Relaxed structures: Fm-3m Pt(111) on P21/m MoTe2(001)

7 cells of Pt(111) on 2 of MoTe2(001), with [12-3] along [010]; the film is strained by −0.7% and −5.0% in the plane and +3.9% along its normal. The learned potential PET-MAD placed the film on the substrate, for up to three pairs of terminations. DFT then relaxed up to 6 Å on each side of the interface, with the rest of the substrate held and the rest of the film rigid, and the same atoms of each slab alone.

The interface (Mo8Pt42Te16), relaxed in r2SCAN+rVV10:
66
Lattice="-6.9945 0 0 -3.4973 -6.3308 0 0 0 38.4" pbc="T T F"
Te -6.115 -1.29 6.595
Te -2.618 -1.29 6.595
Te -7.867 -4.434 7.165
Te -4.369 -4.434 7.165
Mo -7.865 -1.955 8.545
Mo -4.368 -1.955 8.545
Mo -9.618 -5.998 8.745
Mo -6.121 -5.998 8.745
Te -6.119 -3.527 10.094
Te -2.622 -3.527 10.094
Te -4.372 -0.332 10.694
Te -0.874 -0.332 10.694
Te -7.839 -2.918 13.632
Te -4.408 -2.907 13.643
Te -6.118 -6.138 14.171
Te -9.622 -6.048 14.3
Mo -2.617 -2.296 15.545
Mo -6.132 -2.218 15.623
Mo -7.709 -4.559 15.768
Mo -4.537 -4.554 15.774
Te -4.321 -0.736 17.139
Te -0.961 -0.639 17.144
Te -2.595 -4 17.588
Te -6.123 -3.823 17.776
Pt -4.034 -1.2 19.759
Pt -1.497 -0.398 19.781
Pt -9.525 -5.755 19.938
Pt -7.011 -4.897 20.039
Pt -4.517 -3.954 20.029
Pt -2.025 -3.057 19.977
Pt -6.507 -2.157 19.964
Pt -2.786 -0.774 22.217
Pt -3.796 -6.208 22.322
Pt -5.277 -1.666 22.323
Pt -8.282 -5.299 22.381
Pt -5.78 -4.385 22.441
Pt -3.294 -3.49 22.406
Pt -7.794 -2.581 22.369
Pt -9.552 -5.715 24.74
Pt -6.539 -2.084 24.737
Pt -4.042 -1.182 24.698
Pt -1.555 -0.286 24.708
Pt -7.053 -4.81 24.768
Pt -4.545 -3.897 24.786
Pt -2.044 -2.989 24.751
Pt -3.859 -5.957 27.125
Pt -8.355 -5.053 27.125
Pt -5.857 -4.148 27.125
Pt -3.359 -3.244 27.125
Pt -7.856 -2.34 27.125
Pt -5.358 -1.435 27.125
Pt -2.86 -0.531 27.125
Pt -5.35 -5.666 29.468
Pt -2.852 -4.761 29.468
Pt -7.349 -3.857 29.468
Pt -4.851 -2.952 29.468
Pt -2.353 -2.048 29.468
Pt -6.849 -1.144 29.468
Pt -4.351 -0.239 29.468
Pt -9.339 -6.278 31.858
Pt -6.841 -5.374 31.858
Pt -4.343 -4.469 31.858
Pt -8.839 -3.565 31.858
Pt -6.341 -2.66 31.858
Pt -3.843 -1.756 31.858
Pt -1.345 -0.852 31.858

The strained slab of Fm-3m Pt(111) alone (Pt42), relaxed in r2SCAN+rVV10:
42
Lattice="-6.9945 0 0 -3.4973 -6.3308 0 0 0 25.6" pbc="T T F"
Pt -9.418 -5.998 6.879
Pt -6.92 -5.093 6.879
Pt -4.422 -4.189 6.879
Pt -1.924 -3.285 6.879
Pt -6.421 -2.38 6.879
Pt -3.923 -1.476 6.879
Pt -1.425 -0.572 6.879
Pt -3.752 -6.266 9.287
Pt -8.249 -5.362 9.287
Pt -5.75 -4.457 9.287
Pt -3.252 -3.553 9.287
Pt -7.749 -2.649 9.287
Pt -5.251 -1.744 9.287
Pt -2.753 -0.84 9.287
Pt -9.53 -5.734 11.651
Pt -7.032 -4.83 11.651
Pt -4.534 -3.926 11.651
Pt -2.036 -3.021 11.651
Pt -6.533 -2.117 11.651
Pt -4.035 -1.212 11.651
Pt -1.537 -0.308 11.651
Pt -3.852 -5.974 14.025
Pt -8.349 -5.069 14.025
Pt -5.851 -4.165 14.025
Pt -3.353 -3.261 14.025
Pt -7.849 -2.356 14.025
Pt -5.351 -1.452 14.025
Pt -2.853 -0.547 14.025
Pt -5.344 -5.682 16.369
Pt -2.846 -4.778 16.369
Pt -7.342 -3.874 16.369
Pt -4.844 -2.969 16.369
Pt -2.346 -2.065 16.369
Pt -6.843 -1.16 16.369
Pt -4.345 -0.256 16.369
Pt -9.332 -6.295 18.758
Pt -6.834 -5.39 18.758
Pt -4.336 -4.486 18.758
Pt -8.832 -3.582 18.758
Pt -6.334 -2.677 18.758
Pt -3.836 -1.773 18.758
Pt -1.338 -0.868 18.758

The interface (Mo8Pt42Te16), relaxed in r2SCAN+rVV10:
66
Lattice="-6.9945 0 0 -3.4973 -6.3308 0 0 0 38.4" pbc="T T F"
Te -7.869 -2.703 6.59
Te -4.371 -2.703 6.59
Te -9.618 -5.89 7.162
Te -6.12 -5.89 7.162
Mo -6.119 -2.034 8.539
Mo -2.622 -2.034 8.539
Mo -7.871 -4.321 8.742
Mo -4.374 -4.321 8.742
Te -4.378 -0.468 10.089
Te -0.881 -0.468 10.089
Te -6.12 -3.659 10.691
Te -2.623 -3.659 10.691
Te -9.582 -6.3 13.638
Te -6.157 -6.291 13.628
Te -7.873 -3.036 14.159
Te -4.37 -3.132 14.294
Mo -0.883 -0.553 15.545
Mo -4.363 -0.632 15.625
Mo -9.451 -4.626 15.76
Mo -6.285 -4.622 15.753
Te -2.54 -2.213 17.139
Te -6.175 -2.116 17.136
Te -4.401 -5.171 17.577
Te -7.867 -5.347 17.769
Pt -2.006 -2.437 19.779
Pt -6.464 -1.635 19.756
Pt -4.471 -3.413 19.932
Pt -4.978 -6.108 19.971
Pt -9.48 -5.214 20.022
Pt -6.987 -4.268 20.033
Pt -3.991 -0.679 19.958
Pt -7.728 -2.047 22.215
Pt -3.22 -2.944 22.32
Pt -5.236 -1.154 22.316
Pt -3.723 -5.661 22.401
Pt -8.231 -4.768 22.436
Pt -5.729 -3.851 22.375
Pt -2.719 -0.239 22.365
Pt -4.991 -6.091 24.747
Pt -4.475 -3.37 24.733
Pt -1.98 -2.467 24.704
Pt -6.489 -1.569 24.694
Pt -3.991 -0.671 24.734
Pt -9.48 -5.189 24.782
Pt -6.975 -4.271 24.762
Pt -3.796 -5.433 27.12
Pt -8.292 -4.529 27.12
Pt -5.794 -3.624 27.12
Pt -3.296 -2.72 27.12
Pt -7.793 -1.816 27.12
Pt -5.295 -0.911 27.12
Pt -2.797 -0.007 27.12
Pt -7.786 -6.046 29.464
Pt -5.287 -5.142 29.464
Pt -2.789 -4.237 29.464
Pt -7.286 -3.333 29.464
Pt -4.788 -2.429 29.464
Pt -2.29 -1.524 29.464
Pt -6.786 -0.62 29.464
Pt -9.276 -5.754 31.853
Pt -6.778 -4.85 31.853
Pt -4.28 -3.945 31.853
Pt -1.782 -3.041 31.853
Pt -6.278 -2.136 31.853
Pt -3.78 -1.232 31.853
Pt -1.282 -0.328 31.853
